Relaxed surfaces of Mo9O26 (P2/c)

Miller indices refer to the conventional cell with roughly a = 14.9 Å, b = 4.1 Å, c = 17.3 Å, beta = 95.2°. A slab's termination, or an adsorbate's site, needn't be the most stable one. Unless it was free, the lattice is the bulk crystal's, which may come from another functional.

A (010) slab with H added as an adsorbate (HMo36O104, net moment 1 μB), relaxed in r2SCAN+U with the first 61 atoms held:
141
Lattice="14.6162 0 0 -1.5724 16.9005 0 0 0 22.7965" pbc="T T F"
O 6.452 1.121 5.914
O 7.304 7.415 5.88
O 12.992 0.668 6.022
O 3.062 2.818 5.965
O 10.773 5.61 5.954
O 0.855 7.783 6.016
O 8.668 10.646 6.002
O 3.604 14.697 5.999
O -1.17 12.718 6.1
Mo 7.305 7.213 7.534
Mo 6.473 1.307 7.571
Mo 2.93 2.678 7.617
Mo 10.767 5.75 7.601
Mo 12.899 0.749 7.67
O 6.055 5.798 7.735
Mo 0.976 7.704 7.663
Mo 8.759 10.755 7.662
Mo 3.513 14.626 7.658
O 2.467 0.917 7.837
O 7.751 2.679 7.77
O 2.897 7.061 7.847
Mo 13.435 12.638 7.753
O 10.987 1.379 7.884
O 4.9 2.082 7.931
O 1.311 3.413 7.939
O 8.888 6.435 7.865
O 11.378 7.576 7.866
O 9.224 12.53 7.921
O 13.5 2.567 7.994
O 12.543 5.046 8.042
O 0.404 5.871 7.997
O 1.716 9.541 8
O 10.306 9.941 8.041
O 12.737 10.819 8
O 3.008 12.879 7.962
O 1.936 15.464 7.998
O 10.59 15.793 7.995
O 8.407 0.403 8.073
O 10.066 3.916 8.096
O 3.763 4.489 8.121
O 5.431 8.083 8.102
O 7.658 9.029 8.102
O 6.827 11.253 8.105
O 5.43 14.135 8.084
O -0.47 14.472 8.132
O 4.589 16.362 8.095
O 0.062 0.025 8.17
O -0.778 8.4 8.216
O 4.139 10.551 8.198
O 0.604 11.925 8.168
O 11.66 13.373 8.206
O 8.127 14.854 8.211
Mo 14.153 4.274 8.441
Mo 4.318 6.146 8.449
Mo 9.514 2.258 8.451
Mo 12.177 9.127 8.499
Mo 0.108 16.148 8.513
Mo 5.743 9.889 8.631
Mo 2.211 11.182 8.552
Mo 10.07 14.163 8.552
Mo 6.521 15.502 8.616
O 6.585 1.405 9.964
O 3.005 2.65 10.029
O 10.691 5.797 10.031
O 7.307 7.045 9.982
O 12.766 0.701 10.078
O 14.197 4.21 10.134
O 1.116 7.707 10.082
O 8.704 10.728 10.142
O 13.409 12.644 10.139
O 9.47 2.213 10.152
O 4.371 6.247 10.157
O 12.011 9.13 10.2
O 2.26 11.133 10.249
O 9.98 14.231 10.249
O 3.558 14.695 10.159
O 0.311 16.213 10.2
O 5.796 9.838 10.337
O 6.464 15.53 10.318
Mo 6.507 1.433 11.663
Mo 2.934 2.742 11.731
Mo 10.841 5.702 11.726
Mo 7.346 7.11 11.671
Mo 12.968 0.683 11.777
Mo 0.939 7.631 11.776
Mo 8.76 10.774 11.844
Mo 13.359 12.724 11.838
Mo 3.539 14.589 11.861
O 12.41 4.904 12.011
O -1.559 16.884 12.03
O 4.912 2.07 12.058
O 1.282 3.407 12.07
O 0.265 5.977 12.109
O 8.87 6.388 12.149
O 8.405 0.624 12.229
O 7.542 2.869 12.206
O 5.479 7.802 12.245
O -0.708 8.439 12.159
O 7.692 8.849 12.151
O 9.267 12.425 12.223
O 3.026 12.917 12.187
O -0.407 14.338 12.217
O 4.639 16.525 12.205
O 11.045 1.496 12.266
O 13.447 2.36 12.319
O 3.688 4.351 12.314
H 6.675 4.61 12.278
O 6.283 5.512 12.272
O 2.635 7.023 12.345
O 11.339 7.322 12.312
O 12.747 11.008 12.303
O 11.747 13.492 12.263
O 2.518 1.09 12.369
O 9.963 4.098 12.366
O 1.651 9.418 12.398
O 10.214 9.875 12.374
O 4.14 10.466 12.419
O 0.524 11.924 12.381
O 8.118 14.939 12.441
Mo 14.18 4.183 12.524
O 2.107 15.481 12.462
O 10.606 16.06 12.468
Mo 9.518 2.312 12.645
Mo 12.156 9.181 12.61
O 6.979 11.099 12.565
O 5.292 14.251 12.574
Mo 0.189 16.159 12.628
Mo 4.297 6.142 12.7
Mo 5.711 9.73 12.737
Mo 2.114 11.135 12.685
Mo 9.996 14.241 12.725
Mo 6.516 15.678 12.775
O 14.181 4.294 14.178
O 9.429 2.23 14.307
O 12.176 9.113 14.262
O 2.259 11.234 14.342
O 0.009 16.177 14.271
O 4.383 6.182 14.35
O 5.728 9.494 14.389
O 9.998 14.093 14.371
O 6.513 15.877 14.429

A (010) slab with H added as an adsorbate (HMo36O104, net moment 1 μB), relaxed in r2SCAN+U with the first 61 atoms held:
141
Lattice="14.6162 0 0 -1.5724 16.9005 0 0 0 22.7965" pbc="T T F"
O 6.452 1.121 5.914
O 7.304 7.415 5.88
O 12.992 0.668 6.022
O 3.062 2.818 5.965
O 10.773 5.61 5.954
O 0.855 7.783 6.016
O 8.668 10.646 6.002
O 3.604 14.697 5.999
O -1.17 12.718 6.1
Mo 7.305 7.213 7.534
Mo 6.473 1.307 7.571
Mo 2.93 2.678 7.617
Mo 10.767 5.75 7.601
Mo 12.899 0.749 7.67
O 6.055 5.798 7.735
Mo 0.976 7.704 7.663
Mo 8.759 10.755 7.662
Mo 3.513 14.626 7.658
O 2.467 0.917 7.837
O 7.751 2.679 7.77
O 2.897 7.061 7.847
Mo 13.435 12.638 7.753
O 10.987 1.379 7.884
O 4.9 2.082 7.931
O 1.311 3.413 7.939
O 8.888 6.435 7.865
O 11.378 7.576 7.866
O 9.224 12.53 7.921
O 13.5 2.567 7.994
O 12.543 5.046 8.042
O 0.404 5.871 7.997
O 1.716 9.541 8
O 10.306 9.941 8.041
O 12.737 10.819 8
O 3.008 12.879 7.962
O 1.936 15.464 7.998
O 10.59 15.793 7.995
O 8.407 0.403 8.073
O 10.066 3.916 8.096
O 3.763 4.489 8.121
O 5.431 8.083 8.102
O 7.658 9.029 8.102
O 6.827 11.253 8.105
O 5.43 14.135 8.084
O -0.47 14.472 8.132
O 4.589 16.362 8.095
O 0.062 0.025 8.17
O -0.778 8.4 8.216
O 4.139 10.551 8.198
O 0.604 11.925 8.168
O 11.66 13.373 8.206
O 8.127 14.854 8.211
Mo 14.153 4.274 8.441
Mo 4.318 6.146 8.449
Mo 9.514 2.258 8.451
Mo 12.177 9.127 8.499
Mo 0.108 16.148 8.513
Mo 5.743 9.889 8.631
Mo 2.211 11.182 8.552
Mo 10.07 14.163 8.552
Mo 6.521 15.502 8.616
O 6.589 1.38 9.972
O 2.985 2.655 10.032
O 10.707 5.779 10.029
O 7.311 7.037 9.989
O 12.77 0.716 10.085
O 14.173 4.254 10.135
O 1.125 7.711 10.099
O 9.48 2.192 10.152
O 4.376 6.237 10.156
O 12.024 9.137 10.195
O 8.711 10.723 10.158
O 2.262 11.141 10.25
O 13.422 12.624 10.151
O 9.997 14.218 10.25
O 3.543 14.696 10.158
O 0.275 16.223 10.204
O 5.792 9.833 10.337
O 6.46 15.522 10.317
Mo 6.493 1.403 11.672
Mo 2.876 2.745 11.736
Mo 10.757 5.734 11.72
Mo 7.336 7.1 11.677
Mo 12.915 0.764 11.783
Mo 1.025 7.679 11.792
Mo 13.415 12.668 11.843
Mo 8.765 10.783 11.863
Mo 3.522 14.625 11.86
O 4.901 2.046 12.039
O 1.223 3.429 12.04
O 14.559 0.037 12.136
O 8.403 0.573 12.229
O 13.405 2.457 12.201
O 7.551 2.829 12.223
O 12.434 5.006 12.164
O 0.305 5.974 12.226
O 8.886 6.389 12.17
O -0.731 8.421 12.247
O 7.674 8.848 12.153
O 9.247 12.451 12.239
O 3.003 12.941 12.21
O -0.49 14.389 12.244
O 4.613 16.495 12.219
O 11.06 1.386 12.306
O 10.038 3.996 12.324
H 6.694 4.578 12.276
O 6.297 5.477 12.267
O 11.356 7.424 12.289
O 5.491 7.775 12.266
O 12.699 10.917 12.302
O 2.473 1.1 12.374
O 3.662 4.316 12.353
O 2.697 7 12.353
O 1.655 9.433 12.381
O 10.185 9.88 12.402
O 4.141 10.455 12.427
O 0.511 11.921 12.381
O 11.709 13.445 12.364
O 8.142 14.881 12.418
O 2.044 15.475 12.42
O 10.618 15.972 12.429
Mo 14.138 4.305 12.52
Mo 9.514 2.278 12.646
Mo 12.217 9.122 12.624
O 6.974 11.09 12.588
O 5.292 14.229 12.552
Mo 0.121 16.153 12.634
Mo 4.32 6.099 12.73
Mo 2.156 11.164 12.69
Mo 10.085 14.237 12.712
Mo 5.72 9.716 12.751
Mo 6.542 15.622 12.754
O 14.174 4.23 14.18
O 9.416 2.228 14.307
O 12.188 9.107 14.285
O 2.264 11.241 14.346
O 0.021 16.18 14.284
O 4.415 6.125 14.38
O 5.723 9.48 14.401
O 10.007 14.14 14.368
O 6.541 15.815 14.41

A (010) slab with H added as an adsorbate (HMo36O104, net moment 1 μB), relaxed in r2SCAN+U with the first 61 atoms held:
141
Lattice="14.6162 0 0 -1.5724 16.9005 0 0 0 22.7965" pbc="T T F"
O 6.452 1.121 5.914
O 7.304 7.415 5.88
O 12.992 0.668 6.022
O 3.062 2.818 5.965
O 10.773 5.61 5.954
O 0.855 7.783 6.016
O 8.668 10.646 6.002
O 3.604 14.697 5.999
O -1.17 12.718 6.1
Mo 7.305 7.213 7.534
Mo 6.473 1.307 7.571
Mo 2.93 2.678 7.617
Mo 10.767 5.75 7.601
Mo 12.899 0.749 7.67
O 6.055 5.798 7.735
Mo 0.976 7.704 7.663
Mo 8.759 10.755 7.662
Mo 3.513 14.626 7.658
O 2.467 0.917 7.837
O 7.751 2.679 7.77
O 2.897 7.061 7.847
Mo 13.435 12.638 7.753
O 10.987 1.379 7.884
O 4.9 2.082 7.931
O 1.311 3.413 7.939
O 8.888 6.435 7.865
O 11.378 7.576 7.866
O 9.224 12.53 7.921
O 13.5 2.567 7.994
O 12.543 5.046 8.042
O 0.404 5.871 7.997
O 1.716 9.541 8
O 10.306 9.941 8.041
O 12.737 10.819 8
O 3.008 12.879 7.962
O 1.936 15.464 7.998
O 10.59 15.793 7.995
O 8.407 0.403 8.073
O 10.066 3.916 8.096
O 3.763 4.489 8.121
O 5.431 8.083 8.102
O 7.658 9.029 8.102
O 6.827 11.253 8.105
O 5.43 14.135 8.084
O -0.47 14.472 8.132
O 4.589 16.362 8.095
O 0.062 0.025 8.17
O -0.778 8.4 8.216
O 4.139 10.551 8.198
O 0.604 11.925 8.168
O 11.66 13.373 8.206
O 8.127 14.854 8.211
Mo 14.153 4.274 8.441
Mo 4.318 6.146 8.449
Mo 9.514 2.258 8.451
Mo 12.177 9.127 8.499
Mo 0.108 16.148 8.513
Mo 5.743 9.889 8.631
Mo 2.211 11.182 8.552
Mo 10.07 14.163 8.552
Mo 6.521 15.502 8.616
O 6.525 1.401 9.965
O 3.051 2.635 10.044
O 10.756 5.777 10.04
O 7.278 7.041 9.993
O 12.774 0.701 10.073
O -0.393 4.233 10.138
O 4.36 6.261 10.15
O 1.11 7.741 10.09
O 9.461 2.198 10.158
O 12.013 9.143 10.197
O 8.688 10.686 10.165
O 2.257 11.134 10.248
O 13.43 12.622 10.151
O 3.538 14.669 10.16
O 0.271 16.193 10.202
O 5.79 9.865 10.332
O 9.989 14.215 10.251
O 6.454 15.555 10.32
Mo 6.512 1.347 11.648
Mo 3.049 2.66 11.746
Mo 10.869 5.724 11.738
Mo 7.327 7.034 11.692
Mo 12.954 0.728 11.77
Mo 0.975 7.702 11.78
Mo -1.179 12.681 11.842
Mo 8.742 10.73 11.867
Mo 3.523 14.621 11.863
O 12.453 4.969 12.08
O 8.916 6.359 12.131
O 12.983 16.845 12.102
O 2.427 1.033 12.248
O 4.838 2.085 12.172
O 13.519 2.392 12.188
O 1.431 3.462 12.176
O 6.267 5.617 12.229
O 0.344 6.01 12.233
O 5.426 7.866 12.218
O 13.828 8.44 12.18
O 7.641 8.833 12.217
O 9.261 12.403 12.231
O 3.005 12.941 12.243
O 4.577 16.418 12.236
O 8.345 0.659 12.26
O 11.091 1.437 12.317
O 7.521 2.942 12.314
O 10.031 4.027 12.346
O 3.791 4.452 12.285
O 2.754 7.036 12.324
O 11.335 7.372 12.273
O 12.693 10.946 12.35
O 11.712 13.467 12.343
O -0.461 14.362 12.272
H 7.124 3.835 12.352
O 1.626 9.419 12.438
O 10.207 9.836 12.385
O 4.12 10.476 12.437
O 0.519 11.906 12.358
O 8.118 14.887 12.39
O 2.035 15.461 12.408
O 10.577 15.976 12.421
Mo -0.328 4.23 12.531
O 5.322 14.177 12.543
Mo 4.309 6.146 12.646
Mo 12.19 9.189 12.611
O 6.978 11.099 12.578
Mo 0.137 16.138 12.632
Mo 9.563 2.289 12.666
Mo 2.172 11.15 12.715
Mo 10.07 14.217 12.681
Mo 6.506 15.595 12.744
Mo 5.712 9.718 12.762
O 14.196 4.206 14.185
O 9.481 2.234 14.328
O 4.404 6.182 14.309
O 12.182 9.089 14.268
O 9.981 14.115 14.336
O 0.036 16.216 14.282
O 5.712 9.506 14.416
O 2.241 11.253 14.371
O 6.528 15.807 14.397

A (010) slab with H added as an adsorbate (HMo36O104, net moment 1 μB), relaxed in r2SCAN+U with the first 61 atoms held:
141
Lattice="14.6162 0 0 -1.5724 16.9005 0 0 0 22.7965" pbc="T T F"
O 6.452 1.121 5.914
O 7.304 7.415 5.88
O 12.992 0.668 6.022
O 3.062 2.818 5.965
O 10.773 5.61 5.954
O 0.855 7.783 6.016
O 8.668 10.646 6.002
O 3.604 14.697 5.999
O -1.17 12.718 6.1
Mo 7.305 7.213 7.534
Mo 6.473 1.307 7.571
Mo 2.93 2.678 7.617
Mo 10.767 5.75 7.601
Mo 12.899 0.749 7.67
O 6.055 5.798 7.735
Mo 0.976 7.704 7.663
Mo 8.759 10.755 7.662
Mo 3.513 14.626 7.658
O 2.467 0.917 7.837
O 7.751 2.679 7.77
O 2.897 7.061 7.847
Mo 13.435 12.638 7.753
O 10.987 1.379 7.884
O 4.9 2.082 7.931
O 1.311 3.413 7.939
O 8.888 6.435 7.865
O 11.378 7.576 7.866
O 9.224 12.53 7.921
O 13.5 2.567 7.994
O 12.543 5.046 8.042
O 0.404 5.871 7.997
O 1.716 9.541 8
O 10.306 9.941 8.041
O 12.737 10.819 8
O 3.008 12.879 7.962
O 1.936 15.464 7.998
O 10.59 15.793 7.995
O 8.407 0.403 8.073
O 10.066 3.916 8.096
O 3.763 4.489 8.121
O 5.431 8.083 8.102
O 7.658 9.029 8.102
O 6.827 11.253 8.105
O 5.43 14.135 8.084
O -0.47 14.472 8.132
O 4.589 16.362 8.095
O 0.062 0.025 8.17
O -0.778 8.4 8.216
O 4.139 10.551 8.198
O 0.604 11.925 8.168
O 11.66 13.373 8.206
O 8.127 14.854 8.211
Mo 14.153 4.274 8.441
Mo 4.318 6.146 8.449
Mo 9.514 2.258 8.451
Mo 12.177 9.127 8.499
Mo 0.108 16.148 8.513
Mo 5.743 9.889 8.631
Mo 2.211 11.182 8.552
Mo 10.07 14.163 8.552
Mo 6.521 15.502 8.616
O 6.577 1.317 10.025
O 10.716 5.814 10.036
O 7.252 7.087 9.996
O 12.766 0.697 10.061
O 3.042 2.636 10.072
O 14.206 4.241 10.138
O 1.112 7.748 10.098
O -1.174 12.62 10.138
O 3.519 14.626 10.115
O 9.469 2.197 10.153
O 4.346 6.249 10.153
O 12.006 9.127 10.195
O 8.689 10.707 10.163
O 2.249 11.149 10.247
O 0.318 16.238 10.195
O 5.777 9.873 10.332
O 9.998 14.205 10.252
O 6.462 15.51 10.322
Mo 6.522 1.342 11.724
Mo 10.825 5.756 11.734
Mo 7.292 7.078 11.695
Mo 12.99 0.698 11.759
Mo 2.96 2.75 11.769
Mo 0.974 7.722 11.786
Mo -1.168 12.733 11.836
Mo 3.528 14.63 11.803
Mo 8.736 10.716 11.865
O -1.544 16.899 12.004
O 4.929 1.972 12.127
O 1.374 3.534 12.084
O 12.403 4.967 12.063
O 8.892 6.443 12.132
O -0.382 14.361 12.131
O 13.501 2.396 12.224
O 7.581 2.721 12.221
O 6.226 5.681 12.207
O 0.276 6.046 12.228
O 5.378 7.911 12.246
O -0.785 8.487 12.179
O 7.597 8.896 12.23
O 8.484 0.522 12.268
O 11.081 1.504 12.273
O 2.734 6.967 12.32
O 11.344 7.378 12.294
O 12.62 10.958 12.27
O 9.327 12.347 12.268
O 2.88 12.93 12.309
O 11.819 13.458 12.347
O 4.694 16.353 12.269
O 2.478 1.14 12.405
O 9.971 4.103 12.359
O 3.834 4.377 12.364
O 1.658 9.435 12.412
O 10.172 9.771 12.363
O 0.41 11.864 12.433
O 8.183 14.866 12.37
O 2.036 15.527 12.41
O 10.645 16.029 12.425
Mo 14.199 4.259 12.52
O 4.119 10.532 12.457
O 6.933 11.185 12.543
O 5.403 14.016 12.477
Mo 9.559 2.338 12.645
Mo 12.187 9.215 12.591
H 5.717 13.101 12.582
Mo 0.209 16.161 12.612
Mo 4.321 6.151 12.662
Mo 2.158 11.204 12.745
Mo 10.071 14.191 12.718
Mo 6.633 15.635 12.748
Mo 5.697 9.762 12.777
O 14.177 4.239 14.175
O 9.464 2.24 14.306
O 4.405 6.219 14.321
O 12.183 9.153 14.254
O -0.008 16.139 14.253
O 5.716 9.578 14.435
O 2.227 11.244 14.403
O 9.994 14.115 14.368
O 6.625 15.691 14.412

A (010) slab with H added as an adsorbate (HMo36O104, net moment 1 μB), relaxed in r2SCAN+U with the first 61 atoms held:
141
Lattice="14.6162 0 0 -1.5724 16.9005 0 0 0 22.7965" pbc="T T F"
O 6.452 1.121 5.914
O 7.304 7.415 5.88
O 12.992 0.668 6.022
O 3.062 2.818 5.965
O 10.773 5.61 5.954
O 0.855 7.783 6.016
O 8.668 10.646 6.002
O 3.604 14.697 5.999
O -1.17 12.718 6.1
Mo 7.305 7.213 7.534
Mo 6.473 1.307 7.571
Mo 2.93 2.678 7.617
Mo 10.767 5.75 7.601
Mo 12.899 0.749 7.67
O 6.055 5.798 7.735
Mo 0.976 7.704 7.663
Mo 8.759 10.755 7.662
Mo 3.513 14.626 7.658
O 2.467 0.917 7.837
O 7.751 2.679 7.77
O 2.897 7.061 7.847
Mo 13.435 12.638 7.753
O 10.987 1.379 7.884
O 4.9 2.082 7.931
O 1.311 3.413 7.939
O 8.888 6.435 7.865
O 11.378 7.576 7.866
O 9.224 12.53 7.921
O 13.5 2.567 7.994
O 12.543 5.046 8.042
O 0.404 5.871 7.997
O 1.716 9.541 8
O 10.306 9.941 8.041
O 12.737 10.819 8
O 3.008 12.879 7.962
O 1.936 15.464 7.998
O 10.59 15.793 7.995
O 8.407 0.403 8.073
O 10.066 3.916 8.096
O 3.763 4.489 8.121
O 5.431 8.083 8.102
O 7.658 9.029 8.102
O 6.827 11.253 8.105
O 5.43 14.135 8.084
O -0.47 14.472 8.132
O 4.589 16.362 8.095
O 0.062 0.025 8.17
O -0.778 8.4 8.216
O 4.139 10.551 8.198
O 0.604 11.925 8.168
O 11.66 13.373 8.206
O 8.127 14.854 8.211
Mo 14.153 4.274 8.441
Mo 4.318 6.146 8.449
Mo 9.514 2.258 8.451
Mo 12.177 9.127 8.499
Mo 0.108 16.148 8.513
Mo 5.743 9.889 8.631
Mo 2.211 11.182 8.552
Mo 10.07 14.163 8.552
Mo 6.521 15.502 8.616
O 7.307 7.048 9.947
O 6.569 1.39 9.996
O 2.995 2.659 10.044
O 10.707 5.802 10.042
O 12.773 0.691 10.077
O 14.196 4.256 10.138
O 1.11 7.726 10.09
O -1.173 12.627 10.15
O 9.478 2.182 10.151
O 4.372 6.242 10.158
O 12.02 9.157 10.193
O 8.694 10.716 10.169
O 2.26 11.124 10.249
O 9.99 14.203 10.25
O 3.546 14.699 10.157
O 0.273 16.216 10.205
O 5.794 9.837 10.334
O 6.457 15.523 10.317
Mo 7.301 7.096 11.629
Mo 6.492 1.403 11.696
Mo 2.919 2.734 11.743
Mo 10.741 5.788 11.743
Mo 12.919 0.748 11.774
Mo 0.949 7.704 11.778
Mo -1.166 12.675 11.842
Mo 8.745 10.725 11.872
Mo 3.52 14.613 11.86
O 14.554 0 12.145
O 4.896 2.073 12.091
O 1.34 3.512 12.095
O 8.415 0.567 12.216
O 13.453 2.437 12.152
O 7.556 2.809 12.25
O 12.362 5.011 12.158
O 8.963 6.351 12.184
O 11.365 7.433 12.229
O -0.765 8.479 12.164
O 7.671 8.918 12.222
O 3.003 12.935 12.201
O 4.613 16.508 12.231
O 2.455 1.102 12.316
O 11.085 1.387 12.312
O 10.026 3.983 12.292
O 3.788 4.399 12.342
O 6.301 5.486 12.301
O 0.267 6.037 12.252
O 2.733 6.973 12.34
O 5.473 7.78 12.252
O 12.704 10.955 12.339
O 0.536 11.893 12.35
O 9.255 12.399 12.271
O 11.724 13.443 12.347
O -0.46 14.373 12.275
H 6.691 4.594 12.382
O 1.653 9.395 12.444
O 10.23 9.863 12.365
O 4.14 10.449 12.417
O 8.133 14.849 12.412
O 2.055 15.48 12.426
O 10.599 15.943 12.402
Mo 14.144 4.281 12.53
Mo 9.532 2.277 12.64
Mo 12.189 9.187 12.605
O 6.951 11.152 12.586
O 5.286 14.236 12.552
Mo 0.126 16.148 12.639
Mo 4.284 6.135 12.671
Mo 2.187 11.133 12.695
Mo 10.089 14.202 12.699
Mo 6.551 15.617 12.75
Mo 5.754 9.741 12.76
O 14.161 4.192 14.184
O 9.439 2.236 14.303
O 4.372 6.18 14.33
O 12.194 9.096 14.264
O 2.275 11.257 14.348
O 0.046 16.216 14.289
O 5.73 9.502 14.409
O 10.02 14.124 14.356
O 6.556 15.814 14.405

A (010) slab with H added as an adsorbate (HMo36O104, net moment 1 μB), relaxed in r2SCAN+U with the first 61 atoms held:
141
Lattice="14.6162 0 0 -1.5724 16.9005 0 0 0 22.7965" pbc="T T F"
O 6.452 1.121 5.914
O 7.304 7.415 5.88
O 12.992 0.668 6.022
O 3.062 2.818 5.965
O 10.773 5.61 5.954
O 0.855 7.783 6.016
O 8.668 10.646 6.002
O 3.604 14.697 5.999
O -1.17 12.718 6.1
Mo 7.305 7.213 7.534
Mo 6.473 1.307 7.571
Mo 2.93 2.678 7.617
Mo 10.767 5.75 7.601
Mo 12.899 0.749 7.67
O 6.055 5.798 7.735
Mo 0.976 7.704 7.663
Mo 8.759 10.755 7.662
Mo 3.513 14.626 7.658
O 2.467 0.917 7.837
O 7.751 2.679 7.77
O 2.897 7.061 7.847
Mo 13.435 12.638 7.753
O 10.987 1.379 7.884
O 4.9 2.082 7.931
O 1.311 3.413 7.939
O 8.888 6.435 7.865
O 11.378 7.576 7.866
O 9.224 12.53 7.921
O 13.5 2.567 7.994
O 12.543 5.046 8.042
O 0.404 5.871 7.997
O 1.716 9.541 8
O 10.306 9.941 8.041
O 12.737 10.819 8
O 3.008 12.879 7.962
O 1.936 15.464 7.998
O 10.59 15.793 7.995
O 8.407 0.403 8.073
O 10.066 3.916 8.096
O 3.763 4.489 8.121
O 5.431 8.083 8.102
O 7.658 9.029 8.102
O 6.827 11.253 8.105
O 5.43 14.135 8.084
O -0.47 14.472 8.132
O 4.589 16.362 8.095
O 0.062 0.025 8.17
O -0.778 8.4 8.216
O 4.139 10.551 8.198
O 0.604 11.925 8.168
O 11.66 13.373 8.206
O 8.127 14.854 8.211
Mo 14.153 4.274 8.441
Mo 4.318 6.146 8.449
Mo 9.514 2.258 8.451
Mo 12.177 9.127 8.499
Mo 0.108 16.148 8.513
Mo 5.743 9.889 8.631
Mo 2.211 11.182 8.552
Mo 10.07 14.163 8.552
Mo 6.521 15.502 8.616
O 6.623 1.379 9.99
O 7.229 7.053 9.979
O 12.781 0.707 10.063
O 3.045 2.707 10.053
O 14.208 4.251 10.135
O 10.724 5.734 10.051
O 1.088 7.728 10.09
O 13.387 12.609 10.132
O 9.497 2.196 10.153
O 4.343 6.243 10.152
O 11.997 9.116 10.194
O 8.691 10.698 10.169
O 3.547 14.71 10.169
O 0.278 16.218 10.206
O 5.788 9.876 10.331
O 2.253 11.145 10.251
O 10.009 14.202 10.253
O 6.461 15.515 10.317
Mo 6.534 1.397 11.69
Mo 3.009 2.829 11.749
Mo 10.813 5.664 11.749
Mo 7.293 7.048 11.679
Mo 12.913 0.746 11.754
Mo 0.962 7.701 11.781
Mo 13.388 12.567 11.822
Mo 8.751 10.724 11.872
Mo 3.509 14.663 11.872
O 4.927 2.051 12.055
O 1.407 3.622 12.087
O 12.401 4.889 12.092
O 8.884 6.383 12.091
O 8.508 0.518 12.21
O 13.612 2.458 12.2
O 6.216 5.683 12.247
O 0.218 6.013 12.248
O 5.334 7.917 12.198
O 13.783 8.433 12.177
O 7.588 8.841 12.216
O 4.667 16.51 12.246
O 13.03 16.87 12.155
O 11.15 1.514 12.302
O 7.612 2.748 12.263
O 2.69 6.934 12.286
O 11.309 7.299 12.314
O 12.557 10.893 12.284
O 9.368 12.351 12.263
O 2.862 13.045 12.255
O 2.443 1.237 12.398
O 9.959 4.048 12.384
O 3.862 4.403 12.378
O 1.617 9.342 12.427
O 10.148 9.721 12.382
O 4.118 10.52 12.417
O 0.406 11.809 12.371
O 11.793 13.499 12.411
O -0.2 14.289 12.368
O 8.142 14.77 12.389
O 2.097 15.654 12.413
O 10.575 15.963 12.425
Mo -0.386 4.231 12.526
H 0.677 13.906 12.527
O 5.268 14.226 12.536
Mo 12.14 9.126 12.604
O 6.995 11.126 12.568
Mo 9.537 2.254 12.672
Mo 4.322 6.206 12.672
Mo 2.185 11.136 12.725
Mo 10.11 14.22 12.714
Mo 6.579 15.581 12.734
Mo 0.167 16.335 12.68
Mo 5.703 9.755 12.754
O 14.213 4.21 14.187
O 9.473 2.156 14.33
O 4.367 6.3 14.33
O 12.158 9.077 14.266
O 0.078 16.311 14.33
O 5.689 9.544 14.408
O 2.246 11.249 14.375
O 10.003 14.135 14.368
O 6.6 15.767 14.39
